Relaxed crystal structures

Th2AsON (P3m1), relaxed in HSE06:
{"group": "P3m1", "cell": {"a": 4.041, "c": 6.969}, "sites": [["Th", "1a", 0, 0, 0], ["Th", "1b", "1/3", "2/3", 0.4342], ["As", "1c", "2/3", "1/3", 0.71], ["O", "1a", 0, 0, 0.3452], ["N", "1b", "1/3", "2/3", 0.1004]]}

LaTaON2 (Fmmm), relaxed in HSE06:
{"group": "Fmmm", "cell": {"a": 7.888, "b": 8.008, "c": 8.245}, "sites": [["La", "8i", 0, 0, 0.2461], ["Ta", "8e", 0.25, 0.25, 0], ["O", "8h", 0, 0.3109, 0], ["N", "8f", 0.25, 0.25, 0.25], ["N", "8g", 0.19, 0, 0]]}

AgNO3 (R3m), relaxed in HSE06:
{"group": "R3m", "cell": {"a": 5.15, "c": 8.658}, "sites": [["Ag", "3a", 0, 0, 0], ["N", "3a", 0, 0, 0.4196], ["O", "9b", 0.1392, 0.8608, 0.4175]]}

PrZrO2N (P21/c), relaxed in HSE06:
{"group": "P2_1/c", "cell": {"a": 5.762, "b": 5.898, "c": 9.926, "beta": 124.98}, "sites": [["Pr", "4e", 0.2247, 0.045, 0.744], ["Zr", "2a", 0, 0, 0], ["Zr", "2d", 0.5, 0, 0.5], ["O", "4e", 0.2267, 0.7124, 0.4397], ["O", "4e", 0.357, 0.0346, 0.2501], ["N", "4e", 0.1543, 0.2106, 0.4439]]}

CaTaO2N (Pmc21), relaxed in HSE06:
{"group": "Pmc2_1", "cell": {"a": 7.783, "b": 5.561, "c": 5.666}, "sites": [["Ca", "2a", 0, 0.2377, 0], ["Ca", "2b", 0.5, 0.257, 0.077], ["Ta", "4c", 0.2543, 0.2639, 0.544], ["O", "2a", 0, 0.3263, 0.5409], ["O", "2b", 0.5, 0.1546, 0.4982], ["O", "4c", 0.2048, 0.0373, 0.2294], ["N", "4c", 0.2941, 0.4654, 0.809]]}

LaTiO2N (I212121), relaxed in HSE06:
{"group": "I2_12_12_1", "cell": {"a": 5.594, "b": 5.603, "c": 7.75}, "sites": [["La", "4b", 0.25, 0.0074, 0], ["Ti", "4a", 0.7296, 0, 0.25], ["O", "4b", 0.25, 0.5727, 0], ["O", "4c", 0, 0.25, 0.2058], ["N", "4c", 0, 0.25, 0.7845]]}

SrTaO2N (I4/mcm), relaxed in HSE06:
{"group": "I4/mcm", "cell": {"a": 5.617, "c": 8.167}, "sites": [["Sr", "4b", 0, 0.5, 0.25], ["Ta", "4c", 0, 0, 0], ["O", "8h", 0.2038, 0.7038, 0], ["N", "4a", 0, 0, 0.25]]}

BaTaO2N (P4/mmm), relaxed in HSE06:
{"group": "P4/mmm", "cell": {"a": 4.09, "c": 4.092}, "sites": [["Ba", "1a", 0, 0, 0], ["Ta", "1d", 0.5, 0.5, 0.5], ["O", "2e", 0, 0.5, 0.5], ["N", "1c", 0.5, 0.5, 0]]}
